Relaxed structures from a DFT study of Mo on Ta's site at the stacking fault on (0001) in TaSi2 (P6222)

They can include metastable forms and reference structures, such as a clean host or a free molecule. Learned potentials proposed many of the starting structures, and made any amorphous part.

A guest at one site (MoSi96Ta47), relaxed in r2SCAN:
144
Lattice="9.5525 0 0 -4.7762 8.2727 0 -1.1941 2.0682 26.3505" pbc="T T T"
Si 1.135 0.656 1.038
Si 5.911 0.656 1.039
Ta -1.194 2.069 1.038
Ta 3.582 2.069 1.038
Si 1.253 3.482 1.039
Si 6.03 3.482 1.038
Si -1.253 4.792 1.038
Si 3.523 4.791 1.039
Ta -3.582 6.205 1.039
Ta 1.194 6.205 1.038
Si -1.135 7.618 1.039
Si 3.641 7.618 1.039
Si -0.001 1.31 3.227
Si 4.775 1.311 3.227
Si 2.388 2.826 3.227
Si 7.165 2.826 3.227
Ta 0 4.136 3.227
Ta 4.776 4.136 3.227
Si -2.389 5.446 3.227
Si 2.387 5.446 3.227
Si 0 6.962 3.227
Si 4.776 6.962 3.227
Ta -2.389 8.272 3.227
Ta 2.388 8.272 3.227
Si 3.64 0.655 5.416
Si 8.416 0.655 5.416
Ta 1.193 2.068 5.413
Ta 5.969 2.069 5.412
Si -1.254 3.482 5.416
Si 3.523 3.482 5.416
Si 1.252 4.791 5.416
Si 6.028 4.79 5.416
Ta -1.195 6.204 5.412
Ta 3.581 6.205 5.412
Si -3.641 7.617 5.416
Si 1.134 7.618 5.416
Si 1.135 0.66 7.602
Si 5.91 0.66 7.604
Ta -1.195 2.069 7.607
Ta 3.58 2.066 7.605
Si 1.251 3.476 7.605
Si 6.027 3.476 7.604
Si -1.252 4.796 7.603
Si 3.523 4.797 7.604
Ta 1.194 6.206 7.605
Ta 5.969 6.204 7.607
Si -1.135 7.612 7.604
Si 3.639 7.612 7.602
Si -0.001 1.286 9.784
Si 4.775 1.288 9.789
Si 7.161 2.85 9.789
Si 2.388 2.854 9.789
Ta 0.003 4.137 9.808
Ta 4.771 4.135 9.808
Si -2.387 5.421 9.788
Si 2.385 5.417 9.788
Si -0.001 6.983 9.79
Si 4.775 6.985 9.786
Ta -2.388 8.275 9.806
Ta 2.386 8.268 9.806
Ta 1.191 2.054 11.937
Ta 5.964 2.077 11.944
Ta -1.19 6.19 11.944
Ta 3.582 6.212 11.937
Si -1.2 3.34 11.993
Si 3.552 3.349 12.01
Si 1.223 4.918 12.009
Si 5.975 4.928 11.993
Si -3.59 7.481 11.989
Si 1.182 7.468 11.996
Si -1.183 9.073 11.995
Si 3.589 9.06 11.989
Si 7.167 1.347 14.223
Si 2.392 1.371 14.222
Si 0.011 2.779 14.224
Si 4.768 2.78 14.223
Ta -2.387 4.135 14.202
Mo 2.389 4.135 14.211
Si 0.01 5.49 14.222
Si 4.767 5.491 14.223
Si -2.389 6.923 14.223
Si 2.385 6.899 14.223
Ta -4.775 8.271 14.205
Ta 0.001 8.271 14.207
Si -1.211 3.371 16.439
Si 3.547 3.377 16.425
Si 1.232 4.897 16.425
Si 5.99 4.903 16.439
Si -3.603 7.514 16.442
Si 1.171 7.502 16.438
Si -1.169 9.045 16.437
Si 3.606 9.032 16.442
Ta 1.194 2.059 16.487
Ta 5.967 2.077 16.482
Ta -1.188 6.196 16.482
Ta 3.586 6.215 16.487
Si 2.46 2.727 18.636
Si 7.234 2.726 18.638
Ta 0.002 4.14 18.631
Ta 4.775 4.135 18.631
Si -2.456 5.549 18.637
Si 2.319 5.548 18.636
Si 0.069 6.861 18.637
Si 4.846 6.861 18.639
Ta -2.388 8.276 18.632
Ta 2.388 8.272 18.633
Si -4.844 9.686 18.639
Si -0.067 9.685 18.636
Si -0.054 2.724 20.821
Si 4.722 2.722 20.821
Ta -2.387 4.137 20.824
Ta 2.389 4.138 20.825
Si 0.057 5.553 20.821
Si 4.832 5.552 20.821
Si -2.442 6.86 20.822
Si 2.333 6.857 20.821
Ta -4.775 8.274 20.826
Ta 0.001 8.274 20.824
Si -2.331 9.69 20.821
Si 2.444 9.688 20.822
Ta 1.195 2.069 23.015
Ta 5.971 2.069 23.016
Si -1.194 3.38 23.012
Si 3.583 3.379 23.012
Si 1.194 4.896 23.012
Si 5.971 4.895 23.012
Ta -1.193 6.205 23.015
Ta 3.582 6.205 23.015
Si -3.581 7.516 23.013
Si 1.194 7.516 23.012
Si -1.193 9.032 23.012
Si 3.582 9.032 23.013
Si 2.447 2.725 25.201
Si 7.223 2.725 25.201
Ta 0 4.138 25.201
Ta 4.776 4.138 25.201
Si -2.447 5.55 25.201
Si 2.329 5.55 25.201
Si 0.059 6.861 25.201
Si 4.835 6.861 25.201
Ta -2.389 8.274 25.202
Ta 2.387 8.274 25.201
Si -4.835 9.686 25.201
Si -0.059 9.686 25.201

A guest at one site (MoSi96Ta47), relaxed in r2SCAN:
144
Lattice="9.5525 0 0 -4.7762 8.2727 0 -1.1941 2.0682 26.3505" pbc="T T T"
Si 1.135 0.655 1.041
Si 5.911 0.655 1.041
Ta -1.194 2.068 1.04
Ta 3.583 2.07 1.04
Si 1.253 3.482 1.041
Si 6.029 3.482 1.041
Si -1.253 4.792 1.041
Si 3.523 4.792 1.041
Ta -3.583 6.205 1.04
Ta 1.194 6.205 1.04
Si -1.135 7.619 1.04
Si 3.641 7.618 1.041
Si -0.001 1.31 3.229
Si 4.775 1.311 3.229
Si 2.389 2.826 3.229
Si 7.164 2.825 3.229
Ta 0 4.136 3.23
Ta 4.776 4.135 3.229
Si -2.39 5.446 3.228
Si 2.388 5.447 3.229
Si 0.001 6.963 3.228
Si 4.776 6.962 3.229
Ta -2.388 8.272 3.23
Ta 2.388 8.273 3.229
Si 3.639 0.657 5.42
Si 8.415 0.654 5.42
Ta 1.193 2.069 5.414
Ta 5.969 2.068 5.414
Si -1.252 3.479 5.42
Si 3.524 3.482 5.42
Si 1.252 4.79 5.419
Si 6.027 4.792 5.419
Ta -1.194 6.205 5.412
Ta 3.582 6.205 5.416
Si -3.641 7.619 5.419
Si 1.136 7.618 5.419
Si 1.132 0.66 7.604
Si 5.911 0.66 7.606
Ta -1.191 2.068 7.612
Ta 3.578 2.069 7.612
Si 1.255 3.475 7.605
Si 6.028 3.477 7.606
Si -1.257 4.794 7.598
Si 3.52 4.793 7.607
Ta -3.583 6.207 7.609
Ta 1.193 6.202 7.61
Si -1.133 7.616 7.598
Si 3.642 7.616 7.607
Si 0.021 1.29 9.806
Si 4.772 1.288 9.789
Si 2.365 2.845 9.807
Si 7.167 2.847 9.79
Ta 4.765 4.124 9.808
Ta -0.003 4.154 9.79
Si -2.39 5.428 9.785
Si 2.389 5.414 9.793
Si 0 6.98 9.787
Si 4.773 6.994 9.794
Ta -2.386 8.253 9.79
Ta 2.398 8.284 9.808
Mo 1.192 2.064 11.925
Ta 5.969 2.066 11.938
Ta -1.196 6.202 11.937
Ta 3.581 6.201 11.941
Si -1.185 3.344 11.98
Si 3.556 3.342 11.993
Si 1.203 4.914 11.985
Si 5.978 4.934 11.987
Si -3.591 7.492 11.984
Si 1.185 7.471 11.987
Si -1.204 9.061 11.98
Si 3.607 9.063 11.992
Si 2.37 1.364 14.197
Si 7.17 1.353 14.217
Si 0.019 2.77 14.198
Si 4.772 2.78 14.217
Ta -2.376 4.131 14.192
Ta 2.395 4.142 14.21
Si 0.007 5.483 14.216
Si 4.778 5.493 14.222
Si -2.395 6.923 14.216
Si 2.387 6.913 14.223
Ta -0.01 8.275 14.192
Ta 4.771 8.264 14.21
Si -1.212 3.369 16.434
Si 3.559 3.371 16.438
Si 1.218 4.906 16.441
Si 5.998 4.899 16.435
Si -3.604 7.504 16.441
Si 1.169 7.511 16.436
Si -1.174 9.041 16.434
Si 3.607 9.039 16.438
Ta 1.196 2.068 16.475
Ta 5.972 2.069 16.482
Ta -1.192 6.205 16.483
Ta 3.584 6.206 16.492
Si 2.455 2.727 18.636
Si 7.235 2.727 18.635
Ta -0.002 4.138 18.634
Ta 4.774 4.138 18.632
Si -2.455 5.546 18.637
Si 2.318 5.546 18.64
Si 0.068 6.864 18.638
Si 4.847 6.864 18.64
Ta -2.386 8.273 18.635
Ta 2.39 8.273 18.632
Si -4.841 9.685 18.636
Si -0.069 9.684 18.635
Si -0.055 2.722 20.823
Si 4.721 2.722 20.822
Ta -2.387 4.137 20.826
Ta 2.39 4.137 20.827
Si 0.058 5.552 20.823
Si 4.833 5.552 20.824
Si -2.443 6.858 20.823
Si 2.333 6.859 20.824
Ta -4.776 8.274 20.827
Ta 0 8.274 20.826
Si -2.332 9.69 20.823
Si 2.445 9.689 20.822
Ta 1.194 2.068 23.018
Ta 5.971 2.069 23.016
Si -1.194 3.379 23.014
Si 3.583 3.38 23.014
Si 1.194 4.895 23.014
Si 5.971 4.894 23.014
Ta -1.194 6.205 23.017
Ta 3.582 6.205 23.018
Si -3.582 7.516 23.014
Si 1.194 7.516 23.014
Si -1.194 9.032 23.014
Si 3.582 9.031 23.014
Si 2.447 2.725 25.203
Si 7.223 2.725 25.203
Ta -0.001 4.138 25.203
Ta 4.776 4.137 25.204
Si -2.447 5.549 25.203
Si 2.329 5.549 25.203
Si 0.059 6.861 25.203
Si 4.835 6.861 25.203
Ta -2.388 8.274 25.203
Ta 2.388 8.274 25.203
Si -4.835 9.686 25.203
Si -0.059 9.686 25.203

A guest at one site (MoSi96Ta47), relaxed in r2SCAN:
144
Lattice="9.5525 0 0 -4.7762 8.2727 0 -1.1941 2.0682 26.3505" pbc="T T T"
Si 1.134 0.656 1.041
Si 5.911 0.655 1.042
Ta -1.194 2.069 1.042
Ta 3.582 2.069 1.041
Si 1.253 3.482 1.041
Si 6.029 3.482 1.042
Si -1.254 4.791 1.041
Si 3.523 4.792 1.042
Ta -3.582 6.205 1.042
Ta 1.194 6.205 1.042
Si -1.134 7.618 1.04
Si 3.641 7.619 1.041
Si -0.001 1.311 3.23
Si 4.776 1.311 3.23
Si 2.389 2.825 3.23
Si 7.165 2.825 3.231
Ta -0.001 4.136 3.23
Ta 4.776 4.136 3.231
Si -2.39 5.447 3.23
Si 2.387 5.447 3.231
Si 0 6.96 3.23
Si 4.776 6.961 3.23
Ta -2.389 8.272 3.227
Ta 2.387 8.272 3.229
Si 3.641 0.653 5.413
Si 8.414 0.656 5.42
Ta 1.195 2.07 5.417
Ta 5.969 2.068 5.416
Si -1.256 3.481 5.421
Si 3.523 3.483 5.418
Si 1.254 4.791 5.421
Si 6.028 4.788 5.418
Ta -1.197 6.202 5.417
Ta 3.582 6.204 5.417
Si -3.642 7.619 5.413
Si 1.136 7.616 5.42
Si 1.135 0.659 7.6
Si 5.904 0.661 7.606
Ta 3.571 2.057 7.594
Ta 8.345 2.071 7.614
Si 1.257 3.48 7.606
Si 6.014 3.489 7.615
Si -1.259 4.791 7.606
Si 3.537 4.781 7.614
Ta -3.573 6.215 7.595
Ta 1.206 6.201 7.614
Si -1.136 7.612 7.601
Si 3.647 7.61 7.606
Si 0 1.283 9.786
Si 4.778 1.301 9.785
Si 2.403 2.847 9.78
Si 7.143 2.849 9.792
Ta -0.001 4.135 9.8
Mo 4.776 4.134 9.786
Si -2.405 5.422 9.779
Si 2.406 5.421 9.791
Si -0.003 6.987 9.787
Si 4.771 6.967 9.785
Ta -2.389 8.272 9.794
Ta 2.387 8.271 9.796
Ta 5.97 2.049 11.944
Ta 1.202 2.076 11.927
Ta -1.205 6.19 11.926
Ta 3.579 6.218 11.944
Si -1.211 3.341 11.983
Si 3.595 3.35 11.963
Si 1.209 4.926 11.983
Si 5.956 4.919 11.963
Si -3.594 7.469 11.98
Si 1.18 7.48 11.986
Si -1.183 9.071 11.979
Si 3.595 9.059 11.986
Si 2.393 1.355 14.213
Si 7.166 1.357 14.222
Si 0 2.781 14.217
Si 4.775 2.784 14.224
Ta 2.391 4.134 14.199
Ta 7.162 4.135 14.198
Si 0.001 5.489 14.216
Si 4.778 5.487 14.223
Si -2.391 6.915 14.213
Si 2.388 6.91 14.222
Ta 0.002 8.274 14.198
Ta 4.777 8.268 14.198
Si -1.216 3.371 16.437
Si 3.559 3.371 16.44
Si 1.219 4.903 16.437
Si 5.996 4.903 16.439
Si -3.604 7.508 16.44
Si 1.171 7.509 16.44
Si -1.17 9.039 16.44
Si 3.609 9.038 16.439
Ta 1.197 2.071 16.483
Ta 5.972 2.069 16.489
Ta -1.193 6.204 16.483
Ta 3.584 6.206 16.489
Si 2.457 2.727 18.639
Si 7.235 2.728 18.639
Ta 0 4.138 18.635
Ta 4.777 4.138 18.636
Si -2.454 5.549 18.639
Si 2.32 5.548 18.64
Si 0.068 6.864 18.638
Si 4.846 6.864 18.64
Ta -2.388 8.275 18.637
Ta 2.388 8.274 18.635
Si -4.842 9.684 18.638
Si -0.068 9.684 18.639
Si -0.055 2.722 20.825
Si 4.721 2.723 20.825
Ta -2.387 4.138 20.828
Ta 2.389 4.138 20.828
Si 0.057 5.554 20.824
Si 4.834 5.553 20.825
Si -2.443 6.859 20.825
Si 2.333 6.859 20.825
Ta -4.775 8.275 20.828
Ta 0.001 8.274 20.828
Si -2.331 9.69 20.825
Si 2.446 9.69 20.825
Ta 1.195 2.069 23.019
Ta 5.971 2.069 23.019
Si -1.193 3.38 23.015
Si 3.583 3.38 23.015
Si 1.194 4.896 23.015
Si 5.971 4.895 23.015
Ta -1.194 6.205 23.019
Ta 3.583 6.206 23.019
Si -3.581 7.516 23.015
Si 1.195 7.516 23.015
Si -1.194 9.032 23.015
Si 3.582 9.032 23.016
Si 2.447 2.726 25.205
Si 7.223 2.726 25.204
Ta -0.001 4.138 25.204
Ta 4.776 4.138 25.204
Si -2.447 5.55 25.205
Si 2.329 5.55 25.205
Si 0.059 6.862 25.205
Si 4.835 6.861 25.205
Ta -2.388 8.274 25.204
Ta 2.387 8.274 25.204
Si -4.835 9.686 25.205
Si -0.059 9.686 25.205

A guest at one site (MoSi96Ta47), relaxed in r2SCAN:
144
Lattice="9.5525 0 0 -4.7762 8.2727 0 -1.1941 2.0682 26.3505" pbc="T T T"
Si 1.153 0.665 1.039
Si 5.9 0.667 1.033
Ta -1.194 2.068 1.041
Mo 3.581 2.068 1.038
Si 1.264 3.47 1.032
Si 6.012 3.472 1.038
Si -1.254 4.791 1.039
Si 3.528 4.776 1.045
Ta -3.582 6.205 1.036
Ta 1.194 6.205 1.039
Si -1.14 7.633 1.045
Si 3.641 7.618 1.038
Si 0.006 1.309 3.219
Si 4.753 1.32 3.208
Si 2.412 2.817 3.208
Si 7.159 2.828 3.219
Ta 0.01 4.125 3.217
Ta 4.78 4.152 3.233
Si 2.387 5.441 3.222
Si -2.39 5.451 3.225
Si 0.001 6.968 3.222
Si 4.778 6.957 3.225
Ta -2.392 8.257 3.234
Ta 2.378 8.283 3.217
Si 3.642 0.657 5.41
Si 8.415 0.654 5.408
Ta 1.196 2.07 5.403
Ta 5.968 2.068 5.403
Si -1.252 3.483 5.408
Si 3.521 3.481 5.41
Si 1.254 4.788 5.408
Si 6.03 4.789 5.415
Ta -1.194 6.208 5.405
Ta 3.581 6.202 5.406
Si -3.643 7.62 5.415
Si 1.133 7.621 5.408
Si 1.134 0.661 7.596
Si 5.91 0.659 7.595
Ta -1.195 2.069 7.599
Ta 3.581 2.069 7.598
Si 1.253 3.478 7.595
Si 6.029 3.476 7.596
Si -1.253 4.796 7.596
Si 3.523 4.794 7.595
Ta -3.583 6.205 7.6
Ta 1.194 6.205 7.597
Si -1.135 7.615 7.595
Si 3.64 7.613 7.596
Si 0 1.287 9.78
Si 4.776 1.287 9.78
Si 2.386 2.849 9.781
Si 7.163 2.85 9.781
Ta 0 4.136 9.795
Ta 4.776 4.136 9.795
Si -2.387 5.423 9.781
Si 2.388 5.423 9.781
Si -0.001 6.986 9.781
Si 4.774 6.986 9.782
Ta -2.388 8.273 9.795
Ta 2.387 8.273 9.795
Ta 1.193 2.066 11.935
Ta 5.969 2.066 11.935
Ta -1.195 6.202 11.935
Ta 3.581 6.203 11.936
Si -1.205 3.342 11.987
Si 3.571 3.342 11.987
Si 1.205 4.929 11.987
Si 5.981 4.929 11.987
Si -3.593 7.479 11.987
Si 1.183 7.478 11.987
Si -1.183 9.065 11.987
Si 3.593 9.065 11.987
Si 2.389 1.352 14.223
Si 7.166 1.353 14.223
Si 0 2.782 14.223
Si 4.776 2.782 14.223
Ta -2.387 4.135 14.206
Ta 2.389 4.135 14.206
Si 0.001 5.488 14.222
Si 4.777 5.489 14.223
Si -2.388 6.918 14.223
Si 2.388 6.918 14.224
Ta -4.776 8.271 14.206
Ta 0.001 8.271 14.207
Si -1.217 3.37 16.444
Si 3.559 3.37 16.445
Si 1.219 4.903 16.444
Si 5.995 4.902 16.444
Si -3.605 7.506 16.444
Si 1.171 7.506 16.445
Si -1.17 9.039 16.444
Si 3.607 9.039 16.444
Ta 1.195 2.068 16.491
Ta 5.972 2.068 16.491
Ta -1.193 6.204 16.491
Ta 3.583 6.205 16.492
Si 2.457 2.726 18.644
Si 7.233 2.726 18.643
Ta -0.001 4.137 18.641
Ta 4.775 4.137 18.641
Si -2.456 5.547 18.643
Si 2.32 5.546 18.644
Si 0.069 6.863 18.644
Si 4.846 6.863 18.644
Ta -2.389 8.273 18.64
Ta 2.388 8.272 18.64
Si -4.844 9.683 18.644
Si -0.068 9.683 18.644
Si -0.054 2.721 20.829
Si 4.72 2.722 20.83
Ta -2.388 4.137 20.831
Ta 2.389 4.137 20.833
Si 0.058 5.551 20.83
Si 4.832 5.552 20.829
Si -2.443 6.858 20.829
Si 2.332 6.858 20.83
Ta -4.776 8.273 20.833
Ta 0 8.273 20.834
Si -2.331 9.688 20.83
Si 2.444 9.688 20.829
Ta 1.196 2.07 23.024
Ta 5.968 2.069 23.022
Si -1.193 3.377 23.014
Si 3.581 3.378 23.019
Si 1.196 4.896 23.019
Si 5.97 4.897 23.014
Ta -1.191 6.203 23.023
Ta 3.581 6.203 23.025
Si -3.581 7.516 23.021
Si 1.196 7.512 23.021
Si -1.196 9.034 23.02
Si 3.581 9.03 23.021
Si 2.45 2.749 25.22
Si 7.22 2.728 25.203
Ta -0.016 4.142 25.194
Ta 4.791 4.133 25.194
Si -2.444 5.546 25.204
Si 2.326 5.525 25.22
Si 0.064 6.859 25.206
Si 4.834 6.855 25.21
Ta -2.393 8.287 25.211
Ta 2.392 8.26 25.211
Si -4.834 9.692 25.21
Si -0.064 9.688 25.206

A guest at one site (MoSi96Ta47), relaxed in r2SCAN:
144
Lattice="9.5525 0 0 -4.7762 8.2727 0 -1.1941 2.0682 26.3505" pbc="T T T"
Si 1.138 0.659 1.038
Si 5.908 0.679 1.022
Ta -1.179 2.074 1.047
Ta 3.566 2.064 1.047
Si 1.25 3.479 1.038
Si 6.032 3.459 1.022
Si -1.258 4.789 1.035
Si 3.525 4.785 1.032
Ta 1.198 6.219 1.03
Ta 5.966 6.192 1.029
Si -1.131 7.62 1.035
Si 3.64 7.624 1.032
Si -0.001 1.308 3.227
Si 4.777 1.31 3.222
Si 2.389 2.828 3.227
Si 7.162 2.827 3.222
Ta -0.003 4.135 3.221
Ta 4.778 4.134 3.22
Si -2.391 5.444 3.22
Si 2.387 5.448 3.22
Si 0.002 6.965 3.22
Si 4.778 6.961 3.22
Ta -2.386 8.274 3.221
Ta 2.386 8.274 3.219
Si 3.641 0.656 5.409
Si 8.415 0.655 5.41
Ta 1.193 2.069 5.408
Ta 5.97 2.069 5.406
Si -1.254 3.481 5.409
Si 3.524 3.483 5.41
Si 1.251 4.792 5.41
Si 6.028 4.792 5.409
Ta -1.195 6.205 5.405
Ta 3.581 6.205 5.406
Si -3.641 7.618 5.41
Si 1.135 7.618 5.409
Si 1.134 0.659 7.598
Si 5.91 0.659 7.597
Ta -1.195 2.068 7.6
Ta 3.582 2.068 7.599
Si 1.253 3.477 7.598
Si 6.029 3.477 7.597
Si -1.255 4.796 7.597
Si 3.522 4.796 7.597
Ta -3.583 6.205 7.6
Ta 1.193 6.205 7.6
Si -1.135 7.613 7.597
Si 3.642 7.613 7.597
Si 0 1.287 9.782
Si 4.776 1.287 9.781
Si 2.387 2.849 9.783
Si 7.163 2.849 9.783
Ta 0 4.136 9.797
Ta 4.776 4.137 9.797
Si -2.388 5.423 9.782
Si 2.388 5.423 9.782
Si -0.002 6.985 9.783
Si 4.775 6.986 9.783
Ta -2.389 8.273 9.797
Ta 2.387 8.272 9.797
Ta 1.193 2.066 11.936
Ta 5.969 2.066 11.936
Ta -1.195 6.202 11.936
Ta 3.581 6.202 11.936
Si -1.206 3.341 11.989
Si 3.571 3.342 11.988
Si 1.205 4.928 11.989
Si 5.981 4.928 11.988
Si -3.593 7.478 11.988
Si 1.183 7.478 11.988
Si -1.183 9.065 11.988
Si 3.593 9.064 11.989
Si 2.39 1.351 14.224
Si 7.166 1.352 14.224
Si -0.001 2.782 14.224
Si 4.775 2.782 14.225
Ta -2.387 4.135 14.207
Ta 2.389 4.135 14.207
Si 0.002 5.489 14.224
Si 4.779 5.488 14.224
Si -2.389 6.918 14.225
Si 2.387 6.918 14.225
Ta -4.776 8.271 14.207
Ta 0 8.271 14.207
Si -1.217 3.37 16.446
Si 3.559 3.37 16.446
Si 1.219 4.903 16.445
Si 5.996 4.902 16.445
Si -3.605 7.506 16.446
Si 1.17 7.507 16.445
Si -1.169 9.039 16.445
Si 3.608 9.039 16.445
Ta 1.196 2.068 16.492
Ta 5.972 2.068 16.493
Ta -1.193 6.204 16.493
Ta 3.584 6.205 16.493
Si 2.457 2.726 18.646
Si 7.233 2.728 18.645
Ta 0 4.137 18.641
Ta 4.776 4.137 18.641
Si -2.456 5.547 18.646
Si 2.321 5.545 18.645
Si 0.068 6.863 18.645
Si 4.845 6.861 18.646
Ta -2.388 8.273 18.642
Ta 2.388 8.273 18.639
Si -4.843 9.683 18.645
Si -0.067 9.685 18.646
Si -0.054 2.721 20.831
Si 4.719 2.722 20.829
Ta -2.389 4.137 20.835
Ta 2.391 4.136 20.836
Si 0.055 5.553 20.831
Si 4.835 5.55 20.83
Si -2.445 6.855 20.831
Si 2.331 6.856 20.825
Ta -4.776 8.27 20.834
Ta 0 8.276 20.833
Si -2.329 9.692 20.831
Si 2.446 9.691 20.825
Ta 1.204 2.078 23.027
Ta 5.974 2.052 23.011
Si -1.199 3.377 23.022
Si 3.604 3.388 23.033
Si 1.2 4.897 23.022
Si 5.949 4.885 23.033
Ta -1.203 6.195 23.027
Ta 3.579 6.22 23.01
Si -3.582 7.51 23.019
Si 1.195 7.52 23.016
Si -1.194 9.036 23.019
Si 3.582 9.027 23.016
Si 2.458 2.737 25.209
Si 7.206 2.735 25.203
Ta 0 4.137 25.2
Mo 4.775 4.138 25.203
Si -2.458 5.538 25.209
Si 2.346 5.539 25.203
Si 4.831 6.845 25.196
Si 0.059 6.861 25.203
Ta -2.389 8.274 25.203
Ta 2.387 8.274 25.205
Si -4.835 9.686 25.203
Si -0.054 9.702 25.197
